Relaxed structures from a DFT study of the aqueous cleavage of the Si-Sn bond of SiF3-SnH3 (a cluster model of SiGeSn) by HF2⁻; 3 further explicit waters

They can include metastable forms and fragments. Learned potentials proposed many of the starting structures.

The reactants' complex (5 F, 10 H, 3 O, 1 Si and 1 Sn atoms, charge -1, singlet), relaxed in B3LYP-D4 in a continuum of water:
20
pbc="F F F"
F -0.779 0.459 -1.901
Si -0.468 -1.019 -1.341
F 0.612 -1.652 -2.362
F -1.808 -1.811 -1.822
Sn -0.09 -1.48 1.143
F 1.633 0.257 -0.691
F 1.228 2.358 0.156
O -1.378 2.635 0.861
O -2.79 0.285 0.481
O 3.762 -1.312 -0.321
H -1.374 -2.453 1.73
H 1.377 -2.352 1.307
H -0.005 -0.022 2.02
H 1.424 1.387 -0.235
H -0.436 2.548 0.589
H -1.724 3.367 0.329
H -2.302 1.137 0.58
H -3.293 0.388 -0.34
H 2.987 -0.716 -0.454
H 3.424 -2.002 0.27

The products' complex (5 F, 10 H, 3 O, 1 Si and 1 Sn atoms, charge -1, singlet), relaxed in B3LYP-D4 in a continuum of water:
20
pbc="F F F"
F -2.526 0.282 -0.897
Si -1.839 1.151 0.373
F -0.958 2.014 1.523
F -1.121 -0.3 0.951
Sn 2.538 -0.212 1.556
F -3.163 0.944 1.382
F -2.451 2.589 -0.262
O 0.235 -0.519 -2.459
O -0.38 -2.398 -0.592
O -0.32 1.374 -0.765
H 4.185 -0.168 2.028
H 1.543 -0.207 2.946
H 2.252 -1.62 0.629
H 2.209 1.179 0.608
H 0.458 -2.709 -0.215
H 0.025 -1.304 -1.89
H -0.678 -1.692 0.022
H -0.386 -0.564 -3.203
H -0.137 0.651 -1.455
H 0.512 1.509 -0.278

An intermediate (5 F, 10 H, 3 O, 1 Si and 1 Sn atoms, charge -1, singlet), relaxed in B3LYP-D4 in a continuum of water:
20
pbc="F F F"
F 0.443 1.887 1.16
Si 0.076 2.58 -0.271
F -0.325 4.152 -0.325
F -1.563 2.192 -0.005
Sn 2.493 -1.683 -0.156
F 1.68 2.941 -0.532
F 0.037 1.686 -1.637
O -0.409 -0.715 2.182
O -0.926 -1.062 -1.822
O -2.094 -0.4 0.322
H 1.216 -2.414 -1.229
H 3.366 -3.266 -0.136
H 1.539 -2.204 1.306
H -0.004 0.171 2.169
H -1.637 -0.741 -0.554
H 0.312 -1.313 1.868
H -0.557 -0.195 -2.072
H -0.131 -1.608 -1.603
H -1.426 -0.595 1.101
H -2.088 0.587 0.233

An intermediate (5 F, 10 H, 3 O, 1 Si and 1 Sn atoms, charge -1, singlet), relaxed in B3LYP-D4 in a continuum of water:
20
pbc="F F F"
F 1.371 0.88 -1.798
Si 1.922 0.776 -0.16
F 0.91 2.035 0.214
F 3.397 1.314 -0.638
Sn 1.284 -1.724 -0.044
F -0.776 0.255 3.616
F 2.437 0.718 1.462
O -1.475 1.39 1.574
O -2.378 -0.45 -0.164
O -1.2 0.246 -2.537
H 0.015 -2.014 1.082
H 0.771 -2.386 -1.547
H 2.617 -2.675 0.49
H -1.057 0.716 2.766
H -1.951 -1.272 0.124
H -0.685 1.76 1.138
H -1.955 -0.239 -1.035
H -1.83 0.717 0.928
H -0.268 0.462 -2.325
H -1.147 -0.509 -3.144

An intermediate (5 F, 10 H, 3 O, 1 Si and 1 Sn atoms, charge -1, singlet), relaxed in B3LYP-D4 in a continuum of water:
20
pbc="F F F"
F 0.167 1.133 -1.875
Si 1.202 0.787 -0.551
F 1.682 2.414 -0.478
F 2.475 0.41 -1.609
Sn 2.675 0.198 1.605
F -0.132 1.159 0.54
F 0.668 -0.862 -0.603
O -2.399 -0.019 0.353
O -1.267 -2.292 0.584
O -2.365 0.27 -2.17
H 4.323 -0.361 1.392
H 2.938 1.466 2.788
H 2.064 -1.067 2.656
H -1.571 0.524 0.528
H -1.057 -2.545 1.497
H -2.075 -0.986 0.509
H -0.437 -1.91 0.217
H -2.52 0.078 -0.673
H -1.444 0.621 -2.191
H -2.925 0.981 -2.52

An intermediate (5 F, 10 H, 3 O, 1 Si and 1 Sn atoms, charge -1, singlet), relaxed in B3LYP-D4 in a continuum of water:
20
pbc="F F F"
F 0.938 2.205 1.554
Si -0.105 1.248 0.62
F -1.05 2.61 0.25
F 0.946 -0.075 0.757
Sn -1.546 0.519 2.709
F -1.116 0.308 -0.442
F 1 -2.59 -2.103
O 0.921 1.719 -0.909
O -0.962 -2.307 -0.736
O 2.069 -0.087 -2.37
H -0.733 0.483 4.253
H -2.222 -1.091 2.646
H -2.961 1.464 3.094
H 3.008 -0.155 -2.138
H 1.353 0.977 -1.457
H 0.466 2.315 -1.526
H -0.851 -2.719 0.136
H 0.17 -2.492 -1.506
H -1.036 -1.335 -0.564
H 1.712 -0.997 -2.269

An intermediate (5 F, 10 H, 3 O, 1 Si and 1 Sn atoms, charge -1, singlet), relaxed in B3LYP-D4 in a continuum of water:
20
pbc="F F F"
F 1.823 -0.892 3.317
Si 1.329 -0.716 1.778
F 2.339 -1.244 0.619
F 0.554 -2.194 1.816
Sn 0.492 0.588 -2.447
F 1.985 0.815 1.701
F -2.261 -1.34 0.756
O -0.193 0 1.433
O -1.469 -2.142 -1.339
O -0.635 2.325 0.739
H 2.191 0.903 -1.973
H -0.044 2.187 -1.778
H 0.728 1.31 -4.074
H -1.01 -0.554 1.243
H -0.345 1.03 1.159
H -2.186 -2.28 -1.981
H -0.899 -1.419 -1.729
H -1.947 -1.707 -0.187
H -0.053 2.972 1.171
H -0.4 2.357 -0.223
